Relaxed structures: I4mm BaSrTi2O6(110) [perovskite (100)] on Pbca ZnSb(100)

2 cells of BaSrTi2O6(110) on 1 of ZnSb(100), with [1-10] along [010]; the film is strained by +2.1% and −2.5% in the plane and +0.5% along its normal. The learned potential PET-MAD placed the film on the substrate, for up to three pairs of terminations. DFT then relaxed up to 6 Å on each side of the interface, with the rest of the substrate held and the rest of the film rigid, and the same atoms of each slab alone.

The interface (10 Ba, 60 O, 32 Sb, 10 Sr, 20 Ti and 32 Zn atoms), relaxed in r2SCAN+rVV10:
164
Lattice="7.6915 0 0 0 8.0971 0 0 0 60.48" pbc="T T F"
Sb 7.013 0.849 7.892
Sb 4.516 4.879 7.884
Zn 0.891 2.4 9.21
Zn 2.954 6.443 9.204
Zn 6.511 5.238 9.54
Zn 5.024 1.188 9.551
Sb 3.299 3.208 9.847
Sb 0.543 7.261 9.841
Sb 7.036 3.211 11.279
Sb 4.499 7.255 11.279
Zn 0.803 1.007 11.941
Zn 3.041 5.053 11.942
Zn 4.645 3.007 12.396
Zn 6.894 7.056 12.393
Sb 3.206 0.886 13.052
Sb 0.639 4.934 13.052
Sb 7.052 0.886 14.387
Sb 4.485 4.934 14.387
Zn 0.808 3.025 15.027
Zn 3.038 7.073 15.027
Zn 4.654 1.024 15.509
Zn 6.884 5.072 15.509
Sb 3.206 3.163 16.149
Sb 0.639 7.211 16.149
Sb 7.052 3.163 17.484
Sb 4.485 7.211 17.484
Zn 0.808 1.024 18.124
Zn 3.038 5.072 18.124
Zn 4.654 3.025 18.606
Zn 6.884 7.073 18.606
Sb 3.206 0.886 19.246
Sb 0.639 4.934 19.246
Sb 7.052 0.886 20.581
Sb 4.485 4.934 20.581
Zn 0.808 3.025 21.221
Zn 3.038 7.073 21.221
Zn 4.654 1.024 21.703
Zn 6.884 5.072 21.703
Sb 3.206 3.163 22.343
Sb 0.639 7.211 22.343
Sb 7.052 3.163 23.678
Sb 4.485 7.211 23.678
Zn 0.808 1.024 24.318
Zn 3.038 5.072 24.318
Zn 4.654 3.025 24.8
Zn 6.884 7.073 24.8
Sb 3.206 0.886 25.44
Sb 0.639 4.934 25.44
Sb 7.021 0.902 26.744
Sb 4.513 4.951 26.744
Zn 0.751 3.011 27.438
Zn 3.089 7.061 27.435
Zn 4.644 1 27.924
Zn 6.89 5.047 27.922
Sb 3.176 3.229 28.491
Sb 0.666 7.274 28.487
Sb 7.134 3.284 30.033
Sb 4.406 7.316 30.024
Zn 1.115 1.201 30.233
Zn 2.722 5.242 30.255
Zn 4.71 2.469 30.605
Zn 6.838 6.51 30.609
Sb 3.089 0.939 31.921
Sb 0.757 4.993 31.964
O 1.769 1.815 34.716
O 5.744 1.802 34.737
Ba 3.763 3.725 34.666
O 5.619 5.848 34.736
O 1.9 5.866 34.705
Ba 7.595 7.777 34.665
Sr 7.588 3.666 34.976
Sr 3.769 7.716 34.979
Ti 1.828 1.662 36.625
O 3.755 1.748 36.633
Ti 5.685 1.665 36.624
O 1.879 3.829 36.644
Ti 1.838 5.713 36.628
Ti 5.673 5.712 36.622
O 7.605 5.796 36.629
O 1.788 7.875 36.643
O 7.606 1.813 36.703
O 5.632 3.823 36.657
O 3.753 5.861 36.699
O 5.729 7.872 36.66
O 1.818 5.846 38.649
O 1.851 1.79 38.654
O 5.665 1.797 38.661
Sr 3.758 3.693 38.654
Ba 7.601 3.747 38.675
O 5.695 5.838 38.661
Sr 7.596 7.744 38.654
Ba 3.757 7.796 38.675
Ti 1.825 1.657 40.618
Ti 5.671 1.657 40.617
O 3.761 1.83 40.592
O 7.607 1.834 40.646
O 1.849 3.866 40.611
O 5.692 3.866 40.627
Ti 1.826 5.706 40.617
Ti 5.671 5.706 40.618
O 3.761 5.882 40.646
O 7.607 5.879 40.592
O 1.846 7.915 40.627
O 5.695 7.915 40.611
O 1.841 1.796 42.601
O 5.672 1.783 42.601
Ba 3.754 3.744 42.601
Sr 7.598 3.708 42.6
O 1.826 5.831 42.601
O 5.687 5.844 42.601
Sr 3.753 7.757 42.6
Ba 7.599 7.793 42.601
Ti 1.826 1.657 44.581
Ti 5.671 1.657 44.583
O 3.761 1.834 44.611
O 7.607 1.83 44.557
O 1.846 3.866 44.592
O 5.695 3.866 44.575
Ti 1.825 5.706 44.583
Ti 5.671 5.706 44.581
O 3.761 5.879 44.557
O 7.607 5.882 44.611
O 1.849 7.915 44.575
O 5.692 7.915 44.592
O 1.826 1.783 46.566
O 5.687 1.796 46.566
Sr 3.753 3.708 46.565
Ba 7.599 3.744 46.566
O 1.841 5.844 46.566
O 5.672 5.831 46.566
Ba 3.754 7.793 46.566
Sr 7.598 7.757 46.565
Ti 1.827 1.655 48.517
Ti 5.673 1.656 48.517
O 3.758 1.844 48.507
O 1.85 3.877 48.522
O 5.668 3.877 48.531
Ti 1.827 5.705 48.517
Ti 5.673 5.703 48.517
O 7.604 5.892 48.507
O 1.822 7.925 48.531
O 5.696 7.926 48.522
O 7.604 1.854 48.575
O 3.758 5.903 48.575
O 1.85 1.801 50.513
O 5.664 1.796 50.513
O 1.818 5.844 50.513
O 5.695 5.849 50.513
Sr 7.6 3.691 50.63
Ba 3.756 3.752 50.579
Sr 3.754 7.74 50.63
Ba 7.601 7.8 50.579
Ti 1.845 1.645 52.379
Ti 5.663 1.644 52.379
O 1.768 3.911 52.429
O 5.747 3.912 52.425
Ti 1.817 5.692 52.379
Ti 5.691 5.693 52.379
O 1.901 7.96 52.425
O 5.614 7.96 52.429
O 7.604 1.827 52.532
O 3.759 5.876 52.532
O 3.759 1.891 52.585
O 7.604 5.94 52.585

The strained slab of I4mm BaSrTi2O6(110) [perovskite (100)] alone (10 Ba, 60 O, 10 Sr and 20 Ti atoms), relaxed in r2SCAN+rVV10:
100
Lattice="7.6915 0 0 0 8.0971 0 0 0 32" pbc="T T F"
O 1.791 1.821 7.075
O 5.726 1.818 7.075
Ba 3.759 3.749 7.052
O 1.88 5.866 7.075
O 5.637 5.87 7.075
Ba 7.604 7.798 7.052
Sr 7.605 3.716 7.337
Sr 3.76 7.765 7.338
Ti 1.829 1.691 8.98
Ti 5.687 1.692 8.982
O 3.759 1.774 8.992
O 7.605 1.843 9.038
O 1.878 3.848 9.006
O 5.64 3.848 9.002
Ti 1.841 5.74 8.981
Ti 5.675 5.739 8.981
O 7.604 5.822 8.992
O 3.759 5.892 9.038
O 1.794 7.896 9.001
O 5.724 7.896 9.007
O 1.847 1.808 11.007
O 5.67 1.817 11.006
Sr 3.756 3.715 11.025
Ba 7.604 3.768 11.037
O 1.825 5.866 11.007
O 5.692 5.857 11.007
Ba 3.757 7.817 11.037
Sr 7.602 7.763 11.025
Ti 1.827 1.677 12.976
Ti 5.672 1.677 12.975
O 3.763 1.85 12.951
O 7.608 1.854 13.004
O 1.85 3.886 12.969
O 5.693 3.886 12.986
Ti 1.827 5.726 12.975
Ti 5.672 5.726 12.976
O 3.763 5.902 13.004
O 7.608 5.899 12.951
O 1.848 7.935 12.986
O 5.696 7.935 12.969
O 1.843 1.816 14.96
O 5.673 1.803 14.96
Sr 7.6 3.728 14.959
Ba 3.755 3.764 14.959
O 1.827 5.851 14.96
O 5.688 5.864 14.96
Sr 3.754 7.777 14.959
Ba 7.601 7.813 14.959
Ti 1.827 1.677 16.94
Ti 5.672 1.677 16.941
O 7.608 1.85 16.915
O 5.696 3.886 16.934
Ti 1.827 5.726 16.941
Ti 5.672 5.726 16.94
O 3.763 5.899 16.915
O 1.85 7.935 16.934
O 3.763 1.854 16.969
O 1.848 3.886 16.951
O 7.608 5.902 16.969
O 5.693 7.935 16.951
O 1.827 1.803 18.924
O 5.688 1.816 18.924
Sr 3.754 3.728 18.923
Ba 7.601 3.764 18.924
O 1.843 5.864 18.924
O 5.673 5.851 18.924
Ba 3.755 7.813 18.924
Sr 7.6 7.777 18.923
Ti 1.828 1.675 20.875
Ti 5.674 1.676 20.875
O 3.759 1.864 20.865
O 7.605 1.874 20.934
O 1.851 3.898 20.881
O 5.669 3.897 20.889
Ti 1.828 5.725 20.875
Ti 5.674 5.723 20.875
O 3.76 5.923 20.934
O 7.605 5.912 20.865
O 1.823 7.946 20.889
O 5.697 7.946 20.881
O 1.851 1.821 22.871
O 5.665 1.816 22.872
Ba 3.757 3.772 22.937
O 1.819 5.864 22.872
O 5.696 5.87 22.871
Ba 7.603 7.82 22.937
Sr 7.601 3.711 22.988
Sr 3.755 7.76 22.988
Ti 1.846 1.665 24.737
Ti 5.664 1.664 24.738
Ti 1.818 5.712 24.738
Ti 5.692 5.714 24.737
O 1.769 3.931 24.787
O 5.748 3.932 24.784
O 1.902 7.98 24.784
O 5.615 7.98 24.787
O 7.606 1.847 24.89
O 3.76 1.911 24.944
O 3.76 5.896 24.89
O 7.605 5.96 24.944

The interface (10 Ba, 60 O, 32 Sb, 10 Sr, 20 Ti and 32 Zn atoms), relaxed in r2SCAN+rVV10:
164
Lattice="7.6915 0 0 0 8.0971 0 0 0 57.6" pbc="T T F"
Sb 7.013 0.849 6.726
Sb 4.516 4.879 6.718
Zn 0.891 2.4 8.044
Zn 2.954 6.443 8.038
Zn 5.024 1.188 8.384
Zn 6.511 5.238 8.374
Sb 3.299 3.208 8.68
Sb 0.543 7.261 8.675
Sb 7.036 3.211 10.112
Sb 4.499 7.255 10.113
Zn 0.803 1.007 10.774
Zn 3.041 5.053 10.776
Zn 4.645 3.007 11.23
Zn 6.894 7.056 11.226
Sb 3.206 0.886 11.885
Sb 0.639 4.934 11.885
Sb 7.052 0.886 13.22
Sb 4.485 4.934 13.22
Zn 0.808 3.025 13.86
Zn 3.038 7.073 13.86
Zn 4.654 1.024 14.342
Zn 6.884 5.072 14.342
Sb 3.206 3.163 14.982
Sb 0.639 7.211 14.982
Sb 7.052 3.163 16.317
Sb 4.485 7.211 16.317
Zn 0.808 1.024 16.957
Zn 3.038 5.072 16.957
Zn 4.654 3.025 17.439
Zn 6.884 7.073 17.439
Sb 3.206 0.886 18.079
Sb 0.639 4.934 18.079
Sb 7.052 0.886 19.414
Sb 4.485 4.934 19.414
Zn 0.808 3.025 20.054
Zn 3.038 7.073 20.054
Zn 4.654 1.024 20.536
Zn 6.884 5.072 20.536
Sb 3.206 3.163 21.176
Sb 0.639 7.211 21.176
Sb 7.052 3.163 22.511
Sb 4.485 7.211 22.511
Zn 0.808 1.024 23.151
Zn 3.038 5.072 23.151
Zn 4.654 3.025 23.633
Zn 6.884 7.073 23.633
Sb 3.206 0.886 24.273
Sb 0.639 4.934 24.273
Sb 4.493 4.999 25.543
Sb 7.08 0.876 25.575
Zn 0.772 3.018 26.241
Zn 3.042 7.109 26.343
Zn 4.701 0.963 26.734
Zn 6.823 5.041 26.777
Sb 3.227 3.171 27.252
Sb 0.587 7.152 27.365
Zn 2.967 5.508 28.597
Zn 0.826 1.154 28.895
Sb 7.041 3.33 28.902
Sb 4.707 7.416 28.881
Zn 4.541 2.789 29.583
Sb 2.926 0.945 30.397
Sb 1.179 4.91 30.363
Zn 7.632 6.559 31.794
O 0.118 0.326 32.723
O 3.951 4.391 32.975
O 6.046 6.456 32.996
Ti 2.003 0.17 33.068
Ti 2.094 4.126 33.064
O 1.9 6.461 33.107
Ti 5.825 0.249 33.233
O 5.81 2.301 33.192
O 2.092 2.354 33.175
Ti 5.873 4.126 33.221
O 0.031 4.326 33.208
O 4.011 0.259 33.284
Sr 3.903 2.197 35.031
Ba 0.139 2.252 35.027
Ba 3.929 6.277 34.976
O 6.038 0.214 35.052
O 1.951 0.284 35.053
O 2.056 4.342 35.065
O 5.782 4.312 35.06
Sr 0.128 6.195 35.054
O 3.971 0.32 36.948
Ti 2.019 0.14 37.017
O 2.028 2.342 37.035
O 5.885 2.336 37.037
Ti 2.041 4.191 37.02
O 0.092 4.362 36.983
O 2.044 6.391 37.037
O 5.861 6.383 37.043
Ti 5.88 0.122 37.074
O 0.109 0.308 37.104
Ti 5.869 4.175 37.074
O 3.953 4.354 37.088
O 2.04 0.265 39.009
O 5.87 0.253 39.009
Sr 0.105 2.178 39.008
Ba 3.952 2.214 39.008
O 2.024 4.301 39.009
O 5.885 4.314 39.009
Sr 3.951 6.227 39.008
Ba 0.106 6.263 39.008
Ti 2.024 0.127 40.989
Ti 5.869 0.127 40.99
O 0.114 0.3 40.964
O 3.96 0.303 41.018
O 2.045 2.336 41
O 5.893 2.336 40.983
Ti 2.024 4.175 40.99
Ti 5.87 4.175 40.989
O 3.96 4.348 40.964
O 0.114 4.352 41.018
O 2.047 6.385 40.983
O 5.89 6.385 41
O 2.024 0.253 42.974
O 5.885 0.265 42.973
Ba 0.106 2.214 42.973
Sr 3.951 2.178 42.972
O 2.04 4.314 42.973
O 5.87 4.301 42.974
Sr 0.105 6.227 42.972
Ba 3.952 6.263 42.973
O 3.96 0.3 44.929
O 2.047 2.336 44.947
O 0.114 4.348 44.929
O 5.893 6.385 44.947
Ti 2.024 0.127 44.955
Ti 5.87 0.127 44.953
O 0.114 0.303 44.983
O 5.89 2.336 44.964
Ti 2.024 4.175 44.953
Ti 5.869 4.175 44.955
O 3.96 4.352 44.983
O 2.045 6.385 44.964
O 2.021 0.269 46.919
O 5.891 0.26 46.918
Sr 0.106 2.165 46.903
Ba 3.955 2.213 46.896
O 2.045 4.308 46.918
O 5.867 4.318 46.919
Sr 3.952 6.213 46.903
Ba 0.109 6.262 46.896
Ti 2.035 0.143 48.949
Ti 5.87 0.142 48.949
O 0.11 0.236 48.937
O 3.956 0.294 48.891
O 1.998 2.3 48.935
O 5.914 2.301 48.93
Ti 2.024 4.19 48.949
Ti 5.88 4.191 48.949
O 0.11 4.343 48.891
O 3.956 4.285 48.937
O 2.069 6.349 48.93
O 5.844 6.349 48.935
Sr 3.956 2.166 50.59
Sr 0.111 6.215 50.59
O 2.077 0.272 50.851
O 5.834 0.275 50.851
Ba 0.109 2.2 50.876
O 1.988 4.324 50.851
O 5.923 4.321 50.851
Ba 3.955 6.248 50.876

The strained slab of I4mm BaSrTi2O6(110) [perovskite (100)] alone (10 Ba, 60 O, 10 Sr and 20 Ti atoms), relaxed in r2SCAN+rVV10:
100
Lattice="7.6915 0 0 0 8.0971 0 0 0 32" pbc="T T F"
O 0.116 0.33 7.064
O 3.962 0.273 7.124
O 0.115 4.322 7.124
O 3.961 4.378 7.064
O 2.102 2.354 7.221
O 5.819 2.354 7.219
O 1.973 6.402 7.219
O 5.947 6.403 7.221
Ti 2.017 0.087 7.261
Ti 5.892 0.087 7.261
Ti 2.049 4.136 7.261
Ti 5.865 4.135 7.261
Sr 3.958 2.13 9.002
Sr 0.112 6.179 9.001
O 2.021 0.238 9.124
O 5.897 0.241 9.124
Ba 0.112 2.198 9.058
O 2.051 4.29 9.124
O 5.867 4.287 9.124
Ba 3.958 6.247 9.058
Ti 2.033 0.096 11.123
Ti 5.88 0.095 11.122
O 0.113 0.273 11.136
O 3.959 0.291 11.067
O 2.019 2.312 11.114
O 5.9 2.313 11.121
Ti 2.034 4.144 11.122
Ti 5.879 4.145 11.123
O 0.114 4.34 11.067
O 3.959 4.321 11.136
O 2.054 6.362 11.121
O 5.865 6.361 11.114
O 2.044 0.239 13.076
O 5.875 0.226 13.077
Sr 0.11 2.151 13.076
Ba 3.956 2.187 13.076
O 2.029 4.274 13.077
O 5.89 4.287 13.076
Ba 0.11 6.236 13.076
Sr 3.955 6.2 13.076
O 0.118 0.273 15.032
O 3.964 4.322 15.032
Ti 2.028 0.1 15.056
Ti 5.874 0.1 15.058
O 3.964 0.277 15.086
O 2.049 2.309 15.067
O 5.898 2.309 15.05
Ti 2.028 4.148 15.058
Ti 5.874 4.148 15.056
O 0.118 4.325 15.086
O 2.052 6.358 15.05
O 5.895 6.358 15.067
O 2.029 0.226 17.041
O 5.89 0.239 17.041
Ba 0.11 2.187 17.041
Sr 3.955 2.151 17.04
O 2.044 4.287 17.041
O 5.875 4.274 17.041
Sr 0.11 6.2 17.04
Ba 3.956 6.236 17.041
Ti 2.028 0.1 19.022
Ti 5.874 0.1 19.021
O 3.964 0.273 18.997
O 2.052 2.309 19.015
O 5.895 2.309 19.032
Ti 2.028 4.148 19.021
Ti 5.874 4.148 19.022
O 0.118 4.322 18.997
O 2.049 6.358 19.032
O 5.898 6.358 19.015
O 0.118 0.277 19.05
O 3.964 4.325 19.05
O 2.025 0.242 20.987
O 5.896 0.233 20.986
Sr 0.111 2.138 20.971
Ba 3.959 2.187 20.964
O 2.05 4.281 20.986
O 5.871 4.291 20.987
Ba 0.113 6.235 20.964
Sr 3.956 6.186 20.971
Ti 2.039 0.116 23.017
Ti 5.874 0.115 23.017
O 0.115 0.209 23.005
O 3.96 0.268 22.959
O 2.002 2.273 23.003
O 5.919 2.274 22.998
Ti 2.029 4.163 23.017
Ti 5.885 4.164 23.017
O 0.114 4.316 22.959
O 3.96 4.258 23.005
O 2.073 6.322 22.998
O 5.848 6.322 23.003
Sr 3.96 2.14 24.658
Sr 0.115 6.188 24.658
O 2.081 0.245 24.919
O 5.838 0.248 24.919
Ba 0.113 2.173 24.944
O 1.992 4.297 24.919
O 5.927 4.294 24.919
Ba 3.959 6.221 24.944
